Relaxed structures from a DFT study of the 180° domain wall on (10-10) in wurtzite Al0.750Yb0.250N

They can include metastable forms and reference structures, such as a clean host or a free molecule. Learned potentials proposed many of the starting structures, and made any amorphous part.

The alloy with the wall at one place (81 Al, 108 N and 27 Yb atoms), relaxed in r2SCAN+rVV10:
216
Lattice="10.14 0 0 0 9.8186 0 -0.0407 1.546 25.4782" pbc="T T T"
N 2.75 2.671 0.835
N 2.637 8.657 0.841
N 7.781 8.678 0.832
Al 4.651 2.443 0.934
N 7.891 2.65 0.856
Al 4.651 8.819 0.924
Al 9.785 2.489 0.997
Al 4.752 5.686 1.022
Yb 9.981 8.776 0.985
Al 9.845 5.608 1.111
N 7.93 5.697 1.149
N 2.874 5.684 1.184
N 5.024 0.727 1.689
Yb 7.301 0.738 1.747
Yb 2.245 0.787 1.791
N 0.283 4.018 1.914
N 5.351 4.021 1.86
Al 2.184 4.12 1.866
Al 7.274 4.114 1.869
Al 7.249 7.247 1.938
N 5.311 7.271 1.912
N 10.128 0.896 1.974
Al 2.24 7.178 2.032
N 0.373 7.015 2.136
N 2.805 4.201 3.611
Al 4.685 4.125 3.715
Al 9.777 4.075 3.744
N 7.903 4.221 3.651
Yb 4.805 0.666 3.846
Al 9.703 0.716 3.833
Al 4.731 7.175 3.75
N 7.918 7.235 3.785
N 2.657 0.557 3.855
N 7.779 0.559 3.884
Al 9.809 7.185 3.867
N 2.796 7.28 3.877
N 10.11 2.403 4.646
N 5.511 8.61 4.56
Al 2.206 5.616 4.662
N 5.35 5.628 4.68
Al 7.257 5.675 4.654
Al 7.347 8.763 4.721
Al 2.086 8.863 4.74
Yb 2.231 2.452 4.754
Yb 7.319 2.482 4.791
N 5.03 2.635 4.803
N 0.27 5.616 4.802
N 0.145 8.862 4.772
N 2.913 5.304 6.412
N 7.795 5.526 6.529
N 2.738 8.973 6.497
Al 4.787 5.46 6.562
Al 9.697 5.619 6.602
Yb 4.892 8.732 6.561
Al 4.632 2.46 6.652
N 7.725 8.84 6.667
Al 9.684 8.808 6.676
N 2.7 2.286 6.891
Yb 9.919 2.315 6.868
N 7.81 2.386 6.867
N 5.333 0.872 7.246
Yb 2.149 7.125 7.412
Al 7.191 0.756 7.49
Al 7.319 7.086 7.546
Al 2.241 0.589 7.565
Al 2.23 3.974 7.551
N 5.294 3.953 7.585
Al 7.209 3.993 7.566
N 0.334 4.279 7.591
N 5.337 6.922 7.65
N 10.06 7.204 7.584
N 0.354 10.175 7.665
N 7.258 0.849 9.341
Yb 5.047 0.713 9.398
N 2.241 3.845 9.404
Al 0.349 4.019 9.434
N 7.374 3.986 9.445
N 7.407 7.006 9.437
Al 0.453 0.588 9.498
N 2.488 0.65 9.547
Al 5.434 4.014 9.508
Al 5.471 7.056 9.525
Al 0.237 7.255 9.527
N 2.136 7.356 9.515
N 9.835 2.3 9.964
Al 7.927 2.355 10.166
Al 2.876 2.406 10.364
Al 7.979 5.483 10.38
N 4.909 5.556 10.421
Al 2.869 8.767 10.444
Yb 7.83 8.918 10.377
N 4.776 2.543 10.462
Yb 2.754 5.582 10.545
N 9.967 5.577 10.506
N 4.828 8.601 10.484
N 10.014 8.898 10.491
N 2.24 2.524 12.096
N 7.273 5.361 12.135
Yb 0.084 2.341 12.152
N 7.521 2.335 12.161
Al 5.465 2.36 12.203
Al 5.393 5.519 12.234
N 2.294 8.69 12.226
Al 0.383 8.783 12.334
Al 5.346 8.866 12.332
Al 0.365 5.636 12.449
N 7.208 9.046 12.441
N 2.245 5.599 12.692
N 4.764 3.921 13.033
Al 2.844 3.9 13.216
Al 7.954 3.962 13.169
Yb 7.814 7.142 13.226
N 4.881 7.203 13.222
N 4.902 10.575 13.167
Al 7.883 10.577 13.235
N 9.818 4.125 13.292
N 9.985 7.248 13.269
Al 2.906 7.254 13.297
Yb 2.727 10.561 13.263
N 9.899 10.317 13.354
N 7.219 1.006 14.972
N 2.204 3.585 14.982
N 7.603 3.979 15.032
N 2.265 7.511 15.046
Al 0.271 3.846 15.065
Yb 5.405 3.838 15.083
Al 5.335 7.201 15.11
Al 0.383 7.345 15.093
Al 5.348 10.535 15.068
Al 0.325 10.443 15.199
N 7.226 6.994 15.264
N 2.185 10.457 15.372
Yb 2.551 5.547 15.949
N 4.674 5.663 15.872
N 9.859 2.245 16.036
Al 7.96 2.397 15.99
Al 8.065 5.508 16.026
N 10.105 5.594 15.993
N 4.857 8.894 15.97
Yb 7.78 8.942 15.982
Al 2.786 2.2 16.143
Al 2.892 8.911 16.104
N 9.963 8.856 16.109
N 4.65 2.082 16.173
N 7.188 2.471 17.727
N 7.42 5.411 17.785
Al 5.297 2.21 17.939
Al 0.359 2.277 17.858
Al 0.365 5.544 17.9
Yb 5.233 5.501 17.912
Al 0.452 8.874 17.899
Al 5.255 8.96 17.902
N 2.243 2.308 17.973
N 2.358 8.871 17.969
N 7.109 8.949 17.969
N 2.314 5.522 18.177
N 9.8 3.898 18.572
Al 7.902 3.904 18.721
N 10.06 7.215 18.678
N 4.733 7.403 18.744
Yb 7.891 7.201 18.859
Al 2.848 7.254 18.894
Al 2.827 10.52 18.911
N 10.068 10.483 18.881
N 4.726 3.652 18.976
Al 2.854 3.827 18.961
N 4.779 10.492 18.964
Yb 7.865 10.632 18.951
Al 5.397 3.781 20.732
Yb 0.163 3.865 20.71
N 7.415 3.868 20.682
N 2.331 3.839 20.77
Yb 0.325 7.247 20.828
N 2.56 7.255 20.823
Yb 5.227 7.314 20.822
Al 0.346 10.511 20.799
N 2.262 10.547 20.753
Al 5.313 10.556 20.871
N 7.486 7.226 21.02
N 7.19 10.535 20.995
N 4.74 5.336 21.5
Al 2.881 5.442 21.603
Al 2.881 2.299 21.737
Al 7.904 5.502 21.741
Al 2.857 9.001 21.701
N 9.753 2.129 21.802
N 4.799 2.308 21.795
Al 7.857 2.263 21.825
Al 7.88 8.965 21.78
N 9.774 9.044 21.751
N 9.778 5.54 21.93
N 4.694 9.117 21.889
N 2.293 5.384 23.419
N 2.135 9.092 23.404
N 7.367 5.338 23.494
Al 0.283 8.989 23.512
N 7.231 9.061 23.512
Al 0.298 2.27 23.574
N 2.209 2.283 23.581
Al 0.355 5.471 23.64
Yb 5.232 5.481 23.589
Al 5.367 2.243 23.655
N 7.294 2.32 23.682
Al 5.355 8.996 23.651
N 9.799 10.514 24.336
Al 2.79 3.875 24.44
Al 2.812 10.496 24.41
Al 7.896 10.5 24.439
Al 7.98 3.916 24.468
N 9.93 3.88 24.533
Yb 7.826 7.229 24.478
Yb 2.561 7.288 24.531
N 4.722 10.509 24.527
N 4.68 3.697 24.573
N 0.029 7.237 24.586
N 4.929 7.409 24.612

The alloy with the wall at one place (81 Al, 108 N and 27 Yb atoms), relaxed in r2SCAN+rVV10:
216
Lattice="10.14 0 0 0 9.8186 0 -0.0407 1.546 25.4782" pbc="T T T"
N 7.895 2.646 0.846
N 2.76 2.654 0.845
N 2.644 8.636 0.839
N 7.785 8.651 0.822
Al 4.66 2.428 0.937
Al 4.659 8.802 0.921
Al 9.788 2.479 0.985
Al 4.759 5.675 1.042
Yb 9.984 8.746 0.973
Al 9.85 5.594 1.111
N 2.884 5.669 1.198
N 7.933 5.683 1.16
N 5.048 0.708 1.671
Yb 7.323 0.723 1.73
Yb 2.236 0.765 1.782
N 10.117 0.872 1.95
N 0.292 4.003 1.903
N 5.357 4 1.881
Al 2.195 4.105 1.876
Al 7.28 4.099 1.876
Al 7.253 7.234 1.949
N 5.315 7.265 1.937
Al 2.248 7.163 2.047
N 0.38 6.995 2.14
N 2.814 4.186 3.626
Al 4.689 4.1 3.738
Al 9.791 4.054 3.729
N 7.914 4.198 3.656
N 2.677 0.512 3.835
Yb 4.82 0.623 3.818
Al 9.703 0.691 3.813
Al 4.734 7.16 3.782
N 7.917 7.223 3.796
N 7.772 0.534 3.876
Al 9.812 7.166 3.868
N 2.802 7.261 3.892
N 0.012 2.379 4.589
N 5.496 8.595 4.625
Yb 2.283 2.409 4.745
Al 2.215 5.603 4.683
N 5.367 5.602 4.694
Al 7.277 5.655 4.67
Al 7.34 8.746 4.743
Yb 7.296 2.459 4.781
N 5.003 2.577 4.835
N 0.277 5.586 4.802
N 0.149 8.848 4.753
Al 2.094 8.843 4.758
N 2.923 5.32 6.432
N 7.816 5.524 6.539
N 2.711 8.986 6.53
Al 4.805 5.469 6.567
Al 9.728 5.615 6.604
Yb 4.895 8.781 6.632
Al 9.674 8.804 6.636
Al 4.649 2.424 6.706
N 7.719 8.83 6.676
N 7.831 2.396 6.831
Yb 9.956 2.368 6.771
N 2.663 2.261 6.895
N 5.415 0.891 7.438
Yb 2.168 7.125 7.476
N 10.121 7.217 7.542
Al 2.119 0.58 7.619
Al 7.284 0.77 7.556
Al 2.25 3.974 7.586
N 5.336 3.962 7.587
Al 7.23 3.983 7.595
Al 7.292 7.077 7.568
N 0.233 10.223 7.627
N 0.37 4.29 7.677
N 5.361 6.933 7.694
N 2.905 3.829 9.318
Al 9.817 0.67 9.386
N 7.871 0.871 9.351
Al 4.771 3.982 9.413
N 7.841 3.986 9.39
Al 9.769 4.073 9.404
N 7.856 6.975 9.363
Al 9.732 7.128 9.421
N 2.546 0.619 9.499
Yb 4.735 0.688 9.478
Al 4.768 7.153 9.5
N 2.863 7.37 9.476
N 0.261 2.374 10.047
Al 2.155 2.35 10.204
Al 7.274 2.416 10.3
Al 7.207 5.494 10.331
N 5.394 2.512 10.393
N 0.181 5.605 10.406
N 0.067 8.83 10.428
Al 2.081 8.824 10.384
Yb 7.49 8.854 10.415
Yb 2.365 5.547 10.527
N 5.203 5.563 10.461
N 5.335 8.662 10.476
N 2.749 2.584 12.031
Al 4.705 2.491 12.122
N 7.917 5.365 12.061
N 2.762 8.636 12.133
N 7.696 2.315 12.157
Yb 9.877 2.271 12.206
Al 9.785 5.564 12.226
Al 4.674 8.708 12.225
Al 4.739 5.615 12.4
Al 9.826 8.907 12.392
N 7.947 9.14 12.531
N 2.854 5.608 12.692
Al 7.307 3.916 13.037
N 5.381 3.966 13.028
Al 7.06 0.847 13.118
N 5.029 10.53 13.082
Al 2.179 3.954 13.221
N 0.282 4.11 13.209
Yb 7.484 7.148 13.211
N 0.075 7.204 13.182
N 5.269 7.247 13.23
Al 2.131 7.257 13.211
N 0.352 10.351 13.332
Yb 2.564 10.518 13.253
N 7.691 4.012 14.944
N 7.068 1.091 14.957
N 2.166 7.535 15.046
N 2.207 3.605 15.066
Al 0.241 3.868 15.084
Al 5.362 7.242 15.136
Al 0.292 7.336 15.132
Al 5.227 10.545 15.136
Yb 5.433 3.838 15.16
Al 0.432 10.455 15.204
N 7.296 7.057 15.323
N 2.284 10.473 15.431
Al 7.962 2.417 15.932
Yb 2.59 5.585 15.916
N 4.708 5.7 15.871
Yb 7.792 9.05 15.919
N 9.856 2.23 16.018
Al 8.076 5.522 16.012
N 10.077 5.601 15.995
N 4.825 8.888 15.991
Al 2.879 8.89 16.12
N 9.956 8.903 16.094
N 4.627 2.109 16.224
Al 2.789 2.23 16.196
N 7.189 2.49 17.688
N 7.396 5.405 17.762
Al 0.349 2.28 17.858
Al 0.377 5.547 17.887
Yb 5.216 5.511 17.927
Al 0.441 8.884 17.895
Al 5.263 8.974 17.907
N 7.115 8.992 17.922
Al 5.302 2.218 17.96
N 2.226 2.312 18.008
N 2.346 8.865 17.981
N 2.329 5.528 18.158
N 9.798 3.907 18.56
N 10.051 7.217 18.649
Al 7.899 3.913 18.703
Yb 7.879 7.221 18.796
N 4.741 7.419 18.753
Al 2.849 7.258 18.901
Al 2.824 10.519 18.918
N 10.058 10.486 18.881
Yb 7.858 10.655 18.938
N 4.724 3.656 18.988
Al 2.851 3.833 18.969
N 4.779 10.497 18.974
Al 5.398 3.783 20.739
Yb 0.16 3.863 20.703
N 7.417 3.864 20.674
N 2.328 3.845 20.778
Yb 0.305 7.244 20.805
N 2.547 7.25 20.822
Yb 5.246 7.314 20.826
Al 0.345 10.51 20.797
N 2.261 10.544 20.758
Al 5.313 10.553 20.877
N 7.506 7.226 20.976
N 7.191 10.531 20.988
N 4.741 5.34 21.502
Al 2.879 5.448 21.608
Al 2.88 2.299 21.739
Al 7.909 5.505 21.725
Al 2.853 8.992 21.701
N 9.78 9.04 21.746
N 9.755 2.127 21.799
N 4.8 2.306 21.798
Al 7.858 2.258 21.82
Al 7.887 8.96 21.765
N 9.783 5.539 21.924
N 4.693 9.109 21.89
N 2.3 5.386 23.429
N 2.139 9.084 23.406
N 7.369 5.342 23.482
Al 0.287 8.981 23.506
N 7.235 9.048 23.498
Al 0.3 2.266 23.571
N 2.212 2.278 23.585
Al 0.36 5.471 23.635
Yb 5.231 5.48 23.592
Al 5.369 2.238 23.657
N 7.297 2.315 23.679
Al 5.358 8.987 23.651
N 9.801 10.507 24.327
Al 2.795 3.871 24.445
Al 2.817 10.488 24.409
Al 7.899 10.489 24.429
Al 7.982 3.916 24.457
N 9.932 3.878 24.523
Yb 7.824 7.226 24.487
Yb 2.565 7.287 24.546
N 4.727 10.501 24.525
N 4.686 3.694 24.574
N 0.03 7.234 24.587
N 4.94 7.405 24.629

The alloy with the wall at one place (81 Al, 108 N and 27 Yb atoms), relaxed in r2SCAN+rVV10:
216
Lattice="10.14 0 0 0 9.8186 0 -0.0407 1.546 25.4782" pbc="T T T"
N 2.756 2.662 0.841
N 2.64 8.64 0.837
N 7.782 8.657 0.835
Al 4.657 2.436 0.933
N 7.894 2.651 0.86
Al 4.654 8.805 0.92
Al 9.786 2.484 0.995
Al 4.755 5.677 1.04
Yb 9.979 8.752 0.984
Al 9.848 5.598 1.117
N 2.88 5.674 1.195
N 7.932 5.688 1.169
N 5.041 0.714 1.667
Yb 7.316 0.728 1.736
Yb 2.236 0.771 1.777
N 0.29 4.008 1.909
N 5.354 4.006 1.88
Al 2.192 4.111 1.875
Al 7.276 4.104 1.883
N 5.311 7.267 1.933
N 10.119 0.879 1.956
Al 2.246 7.167 2.045
Al 7.249 7.237 1.954
N 0.379 6.999 2.145
N 2.812 4.194 3.624
Al 4.686 4.108 3.734
Al 9.787 4.06 3.733
N 7.91 4.204 3.663
N 2.674 0.518 3.83
Yb 4.816 0.633 3.815
Al 9.701 0.698 3.817
Al 4.731 7.165 3.777
N 7.915 7.227 3.799
N 7.771 0.542 3.88
Al 9.809 7.17 3.87
N 2.8 7.267 3.889
N 0.007 2.385 4.594
N 5.495 8.601 4.612
Yb 2.275 2.415 4.737
Al 2.211 5.609 4.68
N 5.363 5.609 4.691
Al 7.274 5.661 4.673
Al 7.338 8.752 4.742
Yb 7.294 2.465 4.787
N 5.001 2.587 4.827
N 0.274 5.591 4.805
Al 2.09 8.85 4.751
N 0.146 8.852 4.753
N 2.92 5.329 6.428
N 7.811 5.529 6.542
N 2.708 8.995 6.522
Al 4.802 5.477 6.562
Al 9.723 5.622 6.606
Yb 4.893 8.787 6.617
Al 9.668 8.807 6.635
Al 4.645 2.435 6.693
N 7.715 8.833 6.676
N 7.833 2.407 6.837
Yb 9.956 2.378 6.776
N 2.656 2.269 6.886
N 5.419 0.899 7.41
Yb 2.162 7.135 7.466
N 10.117 7.222 7.545
Al 2.109 0.586 7.605
Al 7.286 0.776 7.553
Al 2.247 3.983 7.578
N 5.333 3.969 7.578
Al 7.227 3.99 7.601
Al 7.287 7.081 7.568
N 0.224 10.228 7.622
N 0.366 4.303 7.684
N 5.356 6.944 7.683
N 7.871 0.874 9.348
N 2.904 3.834 9.304
Yb 4.72 0.691 9.439
Al 9.811 0.669 9.383
Al 4.768 3.987 9.401
N 7.831 3.988 9.405
Al 9.756 4.077 9.407
N 7.851 6.973 9.363
Al 9.725 7.128 9.427
N 2.533 0.625 9.479
Al 4.758 7.166 9.485
N 2.854 7.376 9.469
N 0.254 2.38 10.034
Al 2.148 2.355 10.183
Al 7.264 2.408 10.305
Al 7.213 5.499 10.349
N 5.384 2.499 10.366
N 0.157 5.6 10.434
N 5.206 5.579 10.428
N 0.066 8.821 10.424
Al 2.072 8.833 10.37
Yb 7.479 8.852 10.406
Yb 2.338 5.55 10.505
N 5.321 8.683 10.459
N 2.725 2.592 12.004
Al 4.716 2.472 12.096
N 7.914 5.391 12.107
N 2.748 8.678 12.119
N 7.691 2.307 12.166
Yb 9.869 2.313 12.189
Al 4.661 8.765 12.203
Al 4.715 5.631 12.323
Al 9.791 5.59 12.275
Al 9.832 8.871 12.39
N 7.948 9.067 12.51
N 2.83 5.613 12.656
N 5.403 3.994 12.913
Al 7.271 3.91 13.058
Al 7.174 0.813 13.194
Al 2.15 3.965 13.224
N 0.169 7.208 13.235
Al 2.139 7.277 13.226
N 5.187 7.27 13.19
Yb 2.478 10.545 13.221
N 5.103 10.558 13.162
N 0.251 4.114 13.309
Yb 7.353 7.144 13.252
N 0.327 10.366 13.299
N 7.943 0.979 14.915
N 2.731 3.607 14.952
Yb 4.881 3.773 14.956
N 7.721 3.952 15.002
Al 4.636 7.383 14.998
N 2.73 7.536 14.991
Al 9.821 10.56 15.05
Al 9.753 3.976 15.119
Al 9.863 7.156 15.168
Al 4.685 10.443 15.199
N 8.007 6.982 15.282
N 2.82 10.5 15.384
N 5.143 5.747 15.784
Yb 2.441 5.564 15.886
N 0.206 2.32 15.982
Al 7.295 2.342 15.987
N 0.257 5.538 16.006
Al 7.179 5.511 15.979
N 0.129 8.907 16.026
N 5.233 8.859 15.956
Yb 7.455 8.937 15.961
N 5.406 2.044 16.116
Al 2.148 2.253 16.058
Al 2.153 8.936 16.058
N 7.208 5.337 17.821
Al 0.311 2.302 17.9
N 7.325 2.408 17.863
Al 0.415 5.526 17.881
Yb 5.032 5.497 17.949
Al 5.271 8.937 17.895
Al 5.403 2.182 17.989
N 2.228 2.3 17.972
Al 0.373 8.885 17.952
N 2.268 8.88 17.978
N 7.148 8.882 18.038
N 2.418 5.511 18.14
N 9.797 3.947 18.591
Al 7.898 3.907 18.745
N 10.057 7.182 18.652
N 4.677 7.434 18.75
Yb 7.884 7.095 18.82
Al 2.808 7.288 18.892
Al 2.826 10.516 18.876
N 4.779 10.469 18.942
N 10.066 10.498 18.91
N 4.728 3.591 18.988
Al 2.856 3.777 18.965
Yb 7.891 10.555 19.027
Al 5.404 3.776 20.737
Yb 0.152 3.872 20.73
N 7.419 3.875 20.713
N 2.274 10.548 20.745
N 2.32 3.84 20.767
Yb 0.282 7.245 20.823
N 2.516 7.254 20.816
Yb 5.249 7.325 20.801
Al 0.362 10.518 20.82
Al 5.296 10.551 20.88
N 7.509 7.221 21.003
N 7.165 10.535 21.047
N 4.732 5.348 21.468
Al 2.87 5.453 21.588
Al 2.878 2.3 21.738
Al 2.845 8.989 21.695
N 9.752 2.128 21.813
N 4.793 2.309 21.803
Al 7.852 2.264 21.844
Al 7.9 5.502 21.755
Al 7.876 8.956 21.793
N 9.771 9.049 21.755
N 9.774 5.545 21.949
N 4.684 9.1 21.89
N 2.303 5.388 23.42
N 2.132 9.088 23.402
N 7.35 5.34 23.503
Al 0.281 8.983 23.517
N 7.229 9.044 23.523
Al 0.295 2.268 23.584
N 2.207 2.281 23.586
Yb 5.213 5.485 23.572
Al 5.367 2.24 23.662
N 7.293 2.317 23.701
Al 0.361 5.475 23.65
Al 5.352 8.985 23.653
N 9.796 10.508 24.339
Al 2.792 3.875 24.442
Al 2.812 10.49 24.407
Al 7.893 10.49 24.444
Al 7.974 3.919 24.474
N 9.929 3.882 24.535
Yb 7.815 7.22 24.5
Yb 2.562 7.291 24.543
N 4.721 10.501 24.524
N 4.682 3.702 24.569
N 0.028 7.236 24.596
N 4.933 7.401 24.627
